Relaxed surfaces of V4GaGeC2 (P-6m2)

Miller indices refer to the conventional cell with roughly a = 3.0 Å, c = 12.5 Å. A slab's termination, or an adsorbate's site, needn't be the most stable one. Unless it was free, the lattice is the bulk crystal's, which may come from another functional.

A (10-10) slab with NH added as an adsorbate (24 C, 12 Ga, 12 Ge, 1 H, 1 N and 48 V atoms), relaxed in r2SCAN with the first 48 atoms held:
98
Lattice="8.8736 0 0 0 12.4075 0 0 0 25.6602" pbc="T T F"
Ge 1.479 6.204 6.065
Ge 4.437 6.204 6.065
Ge 7.395 6.204 6.065
V 0 4.255 7.058
V 2.958 4.255 7.058
V 5.916 4.255 7.058
V 0 8.153 7.058
V 2.958 8.153 7.058
V 5.916 8.153 7.058
C 1.479 3.058 7.654
C 4.437 3.058 7.654
C 7.395 3.058 7.654
C 1.479 9.35 7.654
C 4.437 9.35 7.654
C 7.395 9.35 7.654
V 0 2.103 8.616
V 2.958 2.103 8.616
V 5.916 2.103 8.616
Ge 0 6.204 8.57
Ge 2.958 6.204 8.57
Ge 5.916 6.204 8.57
V 0 10.305 8.616
V 2.958 10.305 8.616
V 5.916 10.305 8.616
Ga 1.479 0 9.445
Ga 4.437 0 9.445
Ga 7.395 0 9.445
V 1.479 4.24 9.445
V 4.437 4.24 9.445
V 7.395 4.24 9.445
V 1.479 8.168 9.445
V 4.437 8.168 9.445
V 7.395 8.168 9.445
C 0 3.145 10.299
C 2.958 3.145 10.299
C 5.916 3.145 10.299
C 0 9.262 10.299
C 2.958 9.262 10.299
C 5.916 9.262 10.299
V 1.479 2.075 11.153
V 4.437 2.075 11.153
V 7.395 2.075 11.153
Ge 1.479 6.204 11.153
Ge 4.437 6.204 11.153
Ge 7.395 6.204 11.153
V 1.479 10.332 11.153
V 4.437 10.332 11.153
V 7.395 10.332 11.153
Ga 0.012 0 11.979
Ga 5.904 0 11.979
V 2.958 4.281 11.957
V 5.918 4.276 11.971
V 8.872 4.276 11.971
V 0 8.129 11.964
V 2.958 8.129 11.963
V 5.916 8.129 11.964
Ga 2.958 12.403 11.976
C 1.477 3.184 12.818
C 4.438 3.184 12.818
C 7.395 3.183 12.836
C 1.479 9.217 12.818
C 4.437 9.217 12.818
C 7.395 9.223 12.821
V 2.958 2.093 13.639
V -0.001 2.089 13.667
V 5.917 2.089 13.667
V 0.006 10.316 13.655
V 2.958 10.306 13.653
V 5.91 10.316 13.655
Ge 2.958 6.201 13.928
Ge 5.937 6.204 13.961
Ge 8.853 6.204 13.961
Ga 7.395 12.402 14.358
Ga 1.516 0.018 14.459
Ga 4.4 0.018 14.459
V 1.459 4.177 14.528
V 4.457 4.177 14.528
V 1.477 8.243 14.55
V 4.439 8.243 14.55
V 7.395 4.158 14.579
V 7.395 8.251 14.55
C 2.958 3.228 15.374
C 0.019 3.167 15.513
C 5.897 3.167 15.513
C 2.958 9.218 15.5
C 5.918 9.219 15.499
C 8.871 9.219 15.499
V 7.395 1.957 15.995
V 1.467 10.393 16.018
V 4.449 10.393 16.018
V 7.395 10.421 15.982
V 1.554 2.036 16.1
V 4.361 2.036 16.1
Ga 5.92 12.391 16.928
Ga 8.869 12.391 16.928
Ga 2.958 12.123 17.22
N 2.958 1.611 17.504
H 2.958 1.96 18.457

A (10-10) slab with NH added as an adsorbate (24 C, 12 Ga, 12 Ge, 1 H, 1 N and 48 V atoms), relaxed in r2SCAN with the first 48 atoms held:
98
Lattice="8.8736 0 0 0 12.4075 0 0 0 25.6602" pbc="T T F"
Ga 0 0 6.17
Ga 2.958 0 6.17
Ga 5.916 0 6.17
V 1.479 2.015 7.112
V 4.437 2.015 7.112
V 7.395 2.015 7.112
V 1.479 10.392 7.112
V 4.437 10.392 7.112
V 7.395 10.392 7.112
C 0 3.218 7.65
C 2.958 3.218 7.65
C 5.916 3.218 7.65
C 0 9.19 7.65
C 2.958 9.19 7.65
C 5.916 9.19 7.65
V 1.479 4.191 8.608
V 4.437 4.191 8.608
V 7.395 4.191 8.608
V 1.479 8.217 8.608
V 4.437 8.217 8.608
V 7.395 8.217 8.608
Ga 1.479 0 8.701
Ga 4.437 0 8.701
Ga 7.395 0 8.701
V 0 2.075 9.445
V 2.958 2.075 9.445
V 5.916 2.075 9.445
Ge 0 6.204 9.445
Ge 2.958 6.204 9.445
Ge 5.916 6.204 9.445
V 0 10.332 9.445
V 2.958 10.332 9.445
V 5.916 10.332 9.445
C 1.479 3.145 10.299
C 4.437 3.145 10.299
C 7.395 3.145 10.299
C 1.479 9.262 10.299
C 4.437 9.262 10.299
C 7.395 9.262 10.299
Ga 0 0 11.153
Ga 2.958 0 11.153
Ga 5.916 0 11.153
V 0 4.24 11.153
V 2.958 4.24 11.153
V 5.916 4.24 11.153
V 0 8.168 11.153
V 2.958 8.168 11.153
V 5.916 8.168 11.153
V 1.478 2.053 11.983
V 4.437 2.058 11.976
V 7.395 2.053 11.983
Ge 1.473 6.204 12.021
Ge 4.437 6.204 11.989
Ge 7.4 6.204 12.021
V 4.437 10.35 11.976
V 1.478 10.355 11.983
V 7.395 10.355 11.983
C 0 3.107 12.846
C 2.959 3.143 12.822
C 5.915 3.143 12.822
C 0 9.3 12.846
C 2.959 9.264 12.822
C 5.915 9.264 12.822
V 1.466 4.208 13.698
V 4.437 4.25 13.683
V 7.407 4.208 13.698
V 1.466 8.199 13.698
V 4.437 8.158 13.683
V 7.407 8.199 13.698
Ga 1.715 0 13.778
Ga 7.158 0 13.778
Ga 4.437 0 13.888
V 2.988 2.165 14.533
V 5.885 2.165 14.533
Ge 2.942 6.204 14.544
Ge 5.931 6.204 14.544
V 2.988 10.243 14.533
V 5.885 10.242 14.533
V 0 2.026 14.559
Ge 0 6.204 14.569
V 0 10.382 14.559
N -0.001 0.001 14.964
C 1.475 3.051 15.506
C 4.436 3.124 15.514
C 7.398 3.051 15.506
C 4.436 9.284 15.514
C 1.475 9.357 15.506
C 7.397 9.357 15.506
H 8.873 0 15.989
V 0 4.229 16.077
V 2.941 4.291 16.097
V 5.932 4.29 16.097
V 2.941 8.117 16.097
V 5.932 8.117 16.097
V 0 8.179 16.077
Ge 1.425 6.204 17.086
Ge 4.437 6.204 17.077
Ge 7.447 6.204 17.086

A (10-10) slab (24 C, 12 Ga, 12 Ge and 48 V atoms), relaxed in r2SCAN with the first 48 atoms held:
96
Lattice="8.8736 0 0 0 12.4075 0 0 0 25.6602" pbc="T T F"
Ge 1.479 6.204 6.065
Ge 4.437 6.204 6.065
Ge 7.395 6.204 6.065
V 0 4.255 7.058
V 2.958 4.255 7.058
V 5.916 4.255 7.058
V 0 8.153 7.058
V 2.958 8.153 7.058
V 5.916 8.153 7.058
C 1.479 3.058 7.654
C 4.437 3.058 7.654
C 7.395 3.058 7.654
C 1.479 9.35 7.654
C 4.437 9.35 7.654
C 7.395 9.35 7.654
V 0 2.103 8.616
V 2.958 2.103 8.616
V 5.916 2.103 8.616
Ge 0 6.204 8.57
Ge 2.958 6.204 8.57
Ge 5.916 6.204 8.57
V 0 10.305 8.616
V 2.958 10.305 8.616
V 5.916 10.305 8.616
Ga 1.479 0 9.445
Ga 4.437 0 9.445
Ga 7.395 0 9.445
V 1.479 4.24 9.445
V 4.437 4.24 9.445
V 7.395 4.24 9.445
V 1.479 8.168 9.445
V 4.437 8.168 9.445
V 7.395 8.168 9.445
C 0 3.145 10.299
C 2.958 3.145 10.299
C 5.916 3.145 10.299
C 0 9.262 10.299
C 2.958 9.262 10.299
C 5.916 9.262 10.299
V 1.479 2.075 11.153
V 4.437 2.075 11.153
V 7.395 2.075 11.153
Ge 1.479 6.204 11.153
Ge 4.437 6.204 11.153
Ge 7.395 6.204 11.153
V 1.479 10.332 11.153
V 4.437 10.332 11.153
V 7.395 10.332 11.153
Ga 0.002 0 11.969
Ga 2.958 0 11.971
Ga 5.913 0 11.969
V 0 4.283 11.967
V 2.958 4.282 11.967
V 5.916 4.283 11.967
V 0 8.125 11.967
V 2.958 8.126 11.967
V 5.916 8.125 11.967
C 1.479 3.195 12.82
C 4.437 3.195 12.82
C 7.395 3.195 12.82
C 1.479 9.213 12.82
C 4.437 9.213 12.82
C 7.395 9.213 12.82
V 0 2.099 13.642
V 2.958 2.1 13.644
V 5.915 2.099 13.642
V 0 10.31 13.642
V 2.958 10.308 13.644
V 5.915 10.31 13.642
Ge 2.958 6.204 13.985
Ge 5.918 6.204 13.987
Ge 8.871 6.204 13.987
Ga 1.482 0.001 14.375
Ga 4.434 0.001 14.375
Ga 7.395 0.001 14.365
V 1.478 4.148 14.567
V 4.438 4.148 14.567
V 7.395 4.145 14.569
V 1.478 8.261 14.568
V 4.438 8.261 14.568
V 7.395 8.263 14.569
C 0 3.147 15.499
C 5.915 3.147 15.499
C 2.958 3.154 15.499
C 0 9.26 15.499
C 2.958 9.255 15.5
C 5.916 9.26 15.499
V 1.482 1.958 16.013
V 4.434 1.958 16.013
V 7.395 1.951 16.011
V 1.482 10.45 16.013
V 4.434 10.45 16.013
V 7.395 10.457 16.011
Ga 0.012 0 16.996
Ga 2.958 0.001 17.003
Ga 5.904 0 16.996

A (10-10) slab with NH2 added as an adsorbate (24 C, 12 Ga, 12 Ge, 2 H, 1 N and 48 V atoms), relaxed in r2SCAN with the first 48 atoms held:
99
Lattice="8.8736 0 0 0 12.4075 0 0 0 25.6602" pbc="T T F"
Ga 0 0 6.17
Ga 2.958 0 6.17
Ga 5.916 0 6.17
V 1.479 2.015 7.112
V 4.437 2.015 7.112
V 7.395 2.015 7.112
V 1.479 10.392 7.112
V 4.437 10.392 7.112
V 7.395 10.392 7.112
C 0 3.218 7.65
C 2.958 3.218 7.65
C 5.916 3.218 7.65
C 0 9.19 7.65
C 2.958 9.19 7.65
C 5.916 9.19 7.65
V 1.479 4.191 8.608
V 4.437 4.191 8.608
V 7.395 4.191 8.608
V 1.479 8.217 8.608
V 4.437 8.217 8.608
V 7.395 8.217 8.608
Ga 1.479 0 8.701
Ga 4.437 0 8.701
Ga 7.395 0 8.701
V 0 2.075 9.445
V 2.958 2.075 9.445
V 5.916 2.075 9.445
Ge 0 6.204 9.445
Ge 2.958 6.204 9.445
Ge 5.916 6.204 9.445
V 0 10.332 9.445
V 2.958 10.332 9.445
V 5.916 10.332 9.445
C 1.479 3.145 10.299
C 4.437 3.145 10.299
C 7.395 3.145 10.299
C 1.479 9.262 10.299
C 4.437 9.262 10.299
C 7.395 9.262 10.299
Ga 0 0 11.153
Ga 2.958 0 11.153
Ga 5.916 0 11.153
V 0 4.24 11.153
V 2.958 4.24 11.153
V 5.916 4.24 11.153
V 0 8.168 11.153
V 2.958 8.168 11.153
V 5.916 8.168 11.153
V 1.479 2.066 11.968
V 4.443 2.066 11.974
V 7.389 2.066 11.974
Ge 1.479 6.206 12.027
Ge 4.437 6.205 12.019
Ge 7.394 6.205 12.018
V 1.479 10.342 11.971
V 4.439 10.343 11.974
V 7.393 10.343 11.974
C 2.961 3.14 12.829
C 5.916 3.143 12.835
C 8.871 3.14 12.829
C 0.002 9.272 12.831
C 2.956 9.272 12.831
C 5.916 9.267 12.83
V 1.479 4.228 13.698
V 4.444 4.228 13.694
V 7.388 4.228 13.694
V 1.479 8.179 13.715
V 4.434 8.174 13.695
V 7.398 8.174 13.695
Ga 1.479 0.007 13.789
Ga 4.471 0.002 13.811
Ga 7.362 0.002 13.811
V 2.997 2.099 14.511
V 8.835 2.1 14.511
V 2.97 10.314 14.515
V 5.916 10.287 14.528
V 8.863 10.314 14.515
V 5.916 2.137 14.552
Ge 5.916 6.179 14.558
Ge 2.965 6.144 14.671
Ge 8.867 6.144 14.67
C 1.479 2.993 15.341
C 4.416 3.078 15.533
C 7.416 3.078 15.533
C 4.45 9.347 15.489
C 7.382 9.347 15.49
C 1.479 9.392 15.48
V 5.916 4.281 16.113
V 5.916 8.104 16.06
V 0.008 8.202 16.072
V 2.951 8.203 16.072
V 0.147 4.121 16.287
V 2.81 4.12 16.288
Ge 4.297 6.192 17.11
Ge 7.534 6.192 17.109
Ge 1.481 6.335 17.107
N 1.478 3.456 17.777
H 1.478 2.446 17.873
H 1.476 3.87 18.701

A (10-10) slab with NH2 added as an adsorbate (24 C, 12 Ga, 12 Ge, 2 H, 1 N and 48 V atoms), relaxed in r2SCAN with the first 48 atoms held:
99
Lattice="8.8736 0 0 0 12.4075 0 0 0 25.6602" pbc="T T F"
Ge 1.479 6.204 6.065
Ge 4.437 6.204 6.065
Ge 7.395 6.204 6.065
V 0 4.255 7.058
V 2.958 4.255 7.058
V 5.916 4.255 7.058
V 0 8.153 7.058
V 2.958 8.153 7.058
V 5.916 8.153 7.058
C 1.479 3.058 7.654
C 4.437 3.058 7.654
C 7.395 3.058 7.654
C 1.479 9.35 7.654
C 4.437 9.35 7.654
C 7.395 9.35 7.654
V 0 2.103 8.616
V 2.958 2.103 8.616
V 5.916 2.103 8.616
Ge 0 6.204 8.57
Ge 2.958 6.204 8.57
Ge 5.916 6.204 8.57
V 0 10.305 8.616
V 2.958 10.305 8.616
V 5.916 10.305 8.616
Ga 1.479 0 9.445
Ga 4.437 0 9.445
Ga 7.395 0 9.445
V 1.479 4.24 9.445
V 4.437 4.24 9.445
V 7.395 4.24 9.445
V 1.479 8.168 9.445
V 4.437 8.168 9.445
V 7.395 8.168 9.445
C 0 3.145 10.299
C 2.958 3.145 10.299
C 5.916 3.145 10.299
C 0 9.262 10.299
C 2.958 9.262 10.299
C 5.916 9.262 10.299
V 1.479 2.075 11.153
V 4.437 2.075 11.153
V 7.395 2.075 11.153
Ge 1.479 6.204 11.153
Ge 4.437 6.204 11.153
Ge 7.395 6.204 11.153
V 1.479 10.332 11.153
V 4.437 10.332 11.153
V 7.395 10.332 11.153
Ga 2.947 0.001 11.971
Ga 5.926 0.001 11.971
V 0 4.278 11.959
V 2.962 4.272 11.968
V 5.912 4.272 11.968
V 0 8.133 11.965
V 2.958 8.129 11.966
V 5.915 8.129 11.966
Ga 0 12.403 11.988
C 1.48 3.179 12.82
C 4.437 3.188 12.838
C 7.394 3.179 12.82
C 1.475 9.224 12.824
C 4.437 9.225 12.82
C 7.399 9.224 12.824
V 0 2.098 13.645
V 2.964 2.096 13.669
V 5.909 2.096 13.669
V 0 10.318 13.684
V 2.952 10.319 13.651
V 5.922 10.319 13.651
Ge 0 6.196 13.915
Ge 2.982 6.206 13.956
Ge 5.891 6.206 13.956
Ga 4.437 12.404 14.359
Ga 1.489 0.048 14.453
Ga 7.385 0.048 14.453
V 1.514 4.169 14.53
V 7.36 4.168 14.53
V 1.48 8.232 14.541
V 7.394 8.232 14.541
V 4.437 8.253 14.55
V 4.437 4.164 14.582
C 0 3.251 15.358
C 2.938 3.16 15.516
C 5.936 3.16 15.516
C 0 9.191 15.506
C 2.972 9.227 15.48
C 5.902 9.227 15.48
V 4.437 1.949 15.99
V 1.493 10.376 16.014
V 7.381 10.376 16.014
V 4.437 10.458 16
V 1.36 2.105 16.203
V 7.514 2.105 16.203
Ga 0 12.252 16.865
Ga 2.897 0.017 16.969
Ga 5.977 0.018 16.969
N 0 2.524 17.752
H 0 3.526 17.925
H 0 2.053 18.647

A (10-10) slab with NH2 added as an adsorbate (24 C, 12 Ga, 12 Ge, 2 H, 1 N and 48 V atoms), relaxed in r2SCAN with the first 48 atoms held:
99
Lattice="8.8736 0 0 0 12.4075 0 0 0 25.6602" pbc="T T F"
Ge 1.479 6.204 6.065
Ge 4.437 6.204 6.065
Ge 7.395 6.204 6.065
V 0 4.255 7.058
V 2.958 4.255 7.058
V 5.916 4.255 7.058
V 0 8.153 7.058
V 2.958 8.153 7.058
V 5.916 8.153 7.058
C 1.479 3.058 7.654
C 4.437 3.058 7.654
C 7.395 3.058 7.654
C 1.479 9.35 7.654
C 4.437 9.35 7.654
C 7.395 9.35 7.654
V 0 2.103 8.616
V 2.958 2.103 8.616
V 5.916 2.103 8.616
Ge 0 6.204 8.57
Ge 2.958 6.204 8.57
Ge 5.916 6.204 8.57
V 0 10.305 8.616
V 2.958 10.305 8.616
V 5.916 10.305 8.616
Ga 1.479 0 9.445
Ga 4.437 0 9.445
Ga 7.395 0 9.445
V 1.479 4.24 9.445
V 4.437 4.24 9.445
V 7.395 4.24 9.445
V 1.479 8.168 9.445
V 4.437 8.168 9.445
V 7.395 8.168 9.445
C 0 3.145 10.299
C 2.958 3.145 10.299
C 5.916 3.145 10.299
C 0 9.262 10.299
C 2.958 9.262 10.299
C 5.916 9.262 10.299
V 1.479 2.075 11.153
V 4.437 2.075 11.153
V 7.395 2.075 11.153
Ge 1.479 6.204 11.153
Ge 4.437 6.204 11.153
Ge 7.395 6.204 11.153
V 1.479 10.332 11.153
V 4.437 10.332 11.153
V 7.395 10.332 11.153
Ga 2.958 0 11.962
Ga 5.926 0 11.986
Ga 8.861 0.001 11.965
V 0 4.282 11.964
V 2.96 4.283 11.964
V 5.92 4.281 11.969
V 2.954 8.125 11.966
V 5.915 8.128 11.967
V 8.871 8.126 11.965
C 1.48 3.194 12.816
C 4.442 3.191 12.822
C 7.396 3.19 12.82
C 1.473 9.215 12.819
C 4.437 9.216 12.821
C 7.39 9.215 12.82
V 0.002 2.101 13.645
V 2.958 2.095 13.642
V 2.955 10.307 13.641
V 8.866 10.311 13.642
V 5.915 2.094 13.657
V 5.919 10.314 13.658
Ge 2.957 6.206 13.98
Ge 5.916 6.201 13.977
Ge 8.871 6.205 13.98
Ga 1.469 12.399 14.344
Ga 4.431 12.404 14.361
Ga 7.437 0.029 14.459
V 4.444 4.147 14.565
V 7.407 4.139 14.566
V 1.487 4.155 14.555
V 1.465 8.265 14.566
V 4.425 8.255 14.561
V 7.387 8.258 14.564
C 0.016 3.154 15.488
C 2.971 3.159 15.494
C 5.937 3.159 15.513
C 5.897 9.233 15.51
C 2.931 9.25 15.498
C 8.864 9.265 15.499
V 1.531 1.954 15.947
V 4.458 1.958 16.002
V 4.408 10.43 15.996
V 7.361 10.42 16.025
V 1.473 10.466 16.017
V 7.406 2.019 16.129
Ga 5.84 12.37 16.929
Ga 2.965 12.4 16.976
Ga 8.826 12.206 17.198
N 8.342 1.594 17.971
H 0.227 2.169 18.325
H 7.698 1.461 18.743
